Relaxed structures: Fd-3m YIr2(100) on I4/mmm Sr3Ti2O7(001)

1 cell of YIr2(100) on 2 of Sr3Ti2O7(001), with [01-1] along [1-10]; the film is strained by +3.7% and +3.7% in the plane and −3.9% along its normal. The learned potential PET-MAD placed the film on the substrate, for up to three pairs of terminations. DFT then relaxed up to 6 Å on each side of the interface, with the rest of the substrate held and the rest of the film rigid, and the same atoms of each slab alone.

The interface (14 Ir, 28 O, 12 Sr, 8 Ti and 7 Y atoms), relaxed in r2SCAN+rVV10:
69
Lattice="3.896 3.896 0 -3.896 3.896 0 0 0 46.08" pbc="T T F"
O -0.004 3.893 7.085
O 3.892 3.893 7.085
Sr -1.94 1.951 7.285
Sr -1.94 5.848 7.285
O -0.001 1.946 9.034
Ti -3.891 3.898 8.994
O -1.949 3.894 9.034
Ti 0.005 3.898 8.994
O 1.947 3.894 9.034
O -0.001 5.842 9.034
Sr -1.943 1.949 11.016
O -0.002 3.894 11.001
O 3.894 3.894 11.001
Sr -1.943 5.845 11.016
O 0 1.948 12.941
O -1.948 3.896 12.941
O 1.948 3.896 12.941
O 0 5.844 12.941
Ti 0 0 12.971
Ti 0 3.896 12.971
Sr -1.948 1.948 14.739
Sr 1.948 1.948 14.739
O 0 0 14.928
O 0 3.896 14.928
O -1.948 1.948 17.214
O 1.948 1.948 17.214
Sr 0 0 17.402
Sr 0 3.896 17.402
Ti -1.948 1.948 19.171
O 0 1.948 19.2
Ti 1.948 1.948 19.171
O -1.948 3.896 19.2
O 1.948 3.896 19.2
O 0 5.844 19.2
Sr -0.001 0.001 21.142
Sr -0.015 3.91 21.137
O -1.981 1.981 21.162
O -1.91 5.806 21.176
O 0.01 1.959 23.046
O 1.928 3.886 23.047
Ti -1.949 1.949 23.094
Ti 1.908 1.987 23.086
O -1.955 3.916 23.204
O -0.021 5.857 23.204
Sr -0.093 3.991 24.927
O -1.796 1.796 24.989
Sr -3.878 3.879 24.951
O 1.819 2.076 25.251
Ir -1.768 1.775 26.971
Y 1.496 2.393 27.424
Ir -1.686 3.65 28.582
Ir 0.249 5.587 28.576
Y 3.234 4.55 29.39
Ir 0.276 3.632 30.283
Ir -1.749 5.646 30.347
Y -2.656 2.667 31.252
Ir 0.198 1.716 32.133
Ir 2.175 3.698 32.15
Y -0.754 4.666 33.056
Ir -1.728 1.745 33.96
Ir -3.677 3.693 33.958
Y 1.147 2.669 34.875
Ir -1.736 3.675 35.807
Ir 0.249 5.662 35.835
Y 3.042 4.559 36.648
Ir 0.229 3.611 37.526
Ir -1.804 5.644 37.529
Y 1.153 6.567 38.478
Ir 0.016 1.534 39.026

The strained slab of Fd-3m YIr2(100) alone (14 Ir and 7 Y atoms), relaxed in r2SCAN+rVV10:
21
Lattice="3.896 3.896 0 -3.896 3.896 0 0 0 25.6" pbc="T T F"
Ir -1.55 1.556 6.853
Y 1.157 2.737 7.355
Ir -1.761 3.632 8.364
Ir 0.269 5.658 8.362
Y 3.21 4.578 9.213
Ir -1.817 5.715 9.98
Ir 0.205 3.695 10.053
Y -2.673 2.677 10.997
Ir 0.219 1.768 11.925
Ir 2.115 3.666 11.945
Y -0.777 4.679 12.794
Ir -1.751 1.758 13.698
Ir -3.699 3.705 13.696
Y 1.124 2.681 14.613
Ir -1.759 3.688 15.545
Ir 0.226 5.675 15.573
Y 3.019 4.571 16.386
Ir 0.206 3.623 17.264
Ir -1.827 5.657 17.267
Y 1.131 6.58 18.216
Ir -0.007 1.547 18.764

The interface (14 Ir, 28 O, 12 Sr, 8 Ti and 7 Y atoms), relaxed in r2SCAN+rVV10:
69
Lattice="3.896 3.896 0 -3.896 3.896 0 0 0 44.8" pbc="T T F"
O -0.004 3.893 6.554
O 3.892 3.893 6.554
Sr -1.94 1.951 6.754
Sr -1.94 5.848 6.754
O -0.001 1.946 8.503
Ti -3.891 3.898 8.463
O -1.949 3.894 8.503
Ti 0.005 3.898 8.463
O 1.947 3.894 8.503
O -0.001 5.842 8.503
Sr -1.943 1.949 10.485
O -0.002 3.894 10.471
O 3.894 3.894 10.471
Sr -1.943 5.845 10.485
Ti 0 0 12.44
O 0 1.948 12.411
O -1.948 3.896 12.411
Ti 0 3.896 12.44
O 1.948 3.896 12.411
O 0 5.844 12.411
Sr -1.948 1.948 14.208
Sr 1.948 1.948 14.208
O 0 0 14.397
O 0 3.896 14.397
O -1.948 1.948 16.683
O 1.948 1.948 16.683
Sr 0 0 16.872
Sr 0 3.896 16.872
Ti -1.948 1.948 18.64
Ti 1.948 1.948 18.64
O 0 1.948 18.669
O -1.948 3.896 18.669
O 1.948 3.896 18.669
O 0 5.844 18.669
O -1.946 1.946 20.596
O 1.948 1.95 20.632
Sr -0.002 3.895 20.628
Sr 3.894 3.896 20.619
Ti 1.946 1.946 22.534
O 0.025 1.98 22.592
O -1.984 3.919 22.586
O 1.986 3.872 22.593
O -0.022 5.81 22.591
Ti 1.943 5.844 22.65
O -1.946 1.954 24.447
Sr -0.001 3.891 24.449
Sr 3.891 3.898 24.387
O -1.944 5.837 24.708
Y -1.945 5.838 26.862
Ir -1.021 2.808 27.732
Ir 1.082 4.911 27.731
Y 0.031 7.757 28.732
Ir -0.947 4.838 29.432
Ir 0.993 2.898 29.452
Y 1.98 5.807 30.436
Ir -2.876 4.848 31.31
Ir -0.956 6.766 31.31
Y 0.032 3.859 32.194
Ir 2.953 4.834 33.098
Ir 1.005 6.782 33.095
Y -1.915 5.809 34.045
Ir -0.968 2.857 34.932
Ir 1.033 4.861 34.934
Y -3.859 3.863 35.815
Ir 0.949 2.951 36.76
Ir -0.876 4.77 36.764
Y -1.911 1.92 37.76
Ir -2.975 4.748 38.283
Ir -0.868 6.858 38.275

The strained slab of Fd-3m YIr2(100) alone (14 Ir and 7 Y atoms), relaxed in r2SCAN+rVV10:
21
Lattice="3.896 3.896 0 -3.896 3.896 0 0 0 25.6" pbc="T T F"
Y -1.558 5.456 7.101
Ir -1.026 2.791 7.999
Ir 1.107 4.923 8.001
Y -3.844 3.845 8.937
Ir 1.118 2.777 9.534
Ir -0.882 4.778 9.748
Y -1.917 1.917 10.666
Ir -2.892 4.869 11.537
Ir -0.972 6.789 11.536
Y 0.033 3.863 12.425
Ir -0.941 0.942 13.329
Ir -2.89 2.889 13.327
Y -1.913 5.812 14.277
Ir -0.966 2.86 15.164
Ir 1.034 4.865 15.165
Y -3.858 3.866 16.046
Ir 0.95 2.954 16.991
Ir -0.875 4.773 16.995
Y -1.91 1.923 17.991
Ir -2.974 4.751 18.514
Ir -0.867 6.862 18.506

The interface (14 Ir, 28 O, 12 Sr, 8 Ti and 7 Y atoms), relaxed in r2SCAN+rVV10:
69
Lattice="3.896 3.896 0 -3.896 3.896 0 0 0 44.8" pbc="T T F"
O -0.004 3.893 6.617
O 3.892 3.893 6.617
Sr -1.94 1.951 6.818
Sr -1.94 5.848 6.818
Ti -3.891 3.898 8.527
Ti 0.005 3.898 8.527
O -0.001 1.946 8.566
O -1.949 3.894 8.566
O 1.947 3.894 8.566
O -0.001 5.842 8.566
Sr -1.943 1.949 10.549
O -0.002 3.894 10.534
O 3.894 3.894 10.534
Sr -1.943 5.845 10.549
Ti 0 0 12.503
O 0 1.948 12.474
O -1.948 3.896 12.474
Ti 0 3.896 12.503
O 1.948 3.896 12.474
O 0 5.844 12.474
Sr -1.948 1.948 14.271
Sr 1.948 1.948 14.271
O 0 0 14.46
O 0 3.896 14.46
O -1.948 1.948 16.747
O 1.948 1.948 16.747
Sr 0 0 16.935
Sr 0 3.896 16.935
Ti -1.948 1.948 18.703
O 0 1.948 18.733
Ti 1.948 1.948 18.703
O -1.948 3.896 18.733
O 1.948 3.896 18.733
O 0 5.844 18.733
Sr -0.002 3.894 20.648
O 1.979 1.98 20.695
Sr 3.882 3.882 20.687
O 1.923 5.819 20.69
O 0.013 1.942 22.567
Ti 1.914 1.914 22.641
O -1.952 3.908 22.566
Ti 1.944 5.84 22.631
O 1.968 3.89 22.694
O -0.005 5.865 22.694
Sr -0.012 3.885 24.267
Sr 3.813 3.814 24.522
O -1.819 2.079 24.563
O -2.045 5.745 24.724
Ir -1.602 2.292 26.586
Ir 0.269 4.162 27.061
Y -2.249 5.54 27.051
Ir 2.582 4.396 28.34
Ir 0.503 6.474 28.341
Y -0.548 3.344 29.384
Ir -3.389 4.4 30.239
Ir -1.419 6.372 30.21
Y 1.448 5.339 31.108
Ir 0.524 2.469 32.023
Ir -1.424 4.417 32.02
Y -0.449 7.339 32.924
Ir -1.437 2.454 33.837
Ir 0.538 4.43 33.836
Y -2.395 5.392 34.703
Ir 2.472 4.42 35.709
Ir 0.524 6.368 35.702
Y -0.45 3.442 36.405
Ir -3.273 4.511 37.385
Ir -1.519 6.263 37.386
Y 1.498 5.389 38.216

The strained slab of Fd-3m YIr2(100) alone (14 Ir and 7 Y atoms), relaxed in r2SCAN+rVV10:
21
Lattice="3.896 3.896 0 -3.896 3.896 0 0 0 25.6" pbc="T T F"
Ir -1.375 2.519 7.103
Ir 0.425 4.319 7.112
Y -2.423 5.366 7.596
Ir 2.491 4.35 8.674
Ir 0.456 6.384 8.674
Y -0.476 3.417 9.57
Ir -3.343 4.447 10.413
Ir -1.504 6.285 10.411
Y 1.473 5.365 11.35
Ir 0.499 2.444 12.294
Ir -1.449 4.392 12.292
Y -0.474 7.313 13.196
Ir -1.463 2.429 14.108
Ir 0.513 4.404 14.108
Y -2.421 5.366 14.975
Ir 2.446 4.395 15.981
Ir 0.498 6.343 15.974
Y -0.475 3.417 16.677
Ir -3.299 4.486 17.657
Ir -1.545 6.238 17.658
Y 1.472 5.364 18.488
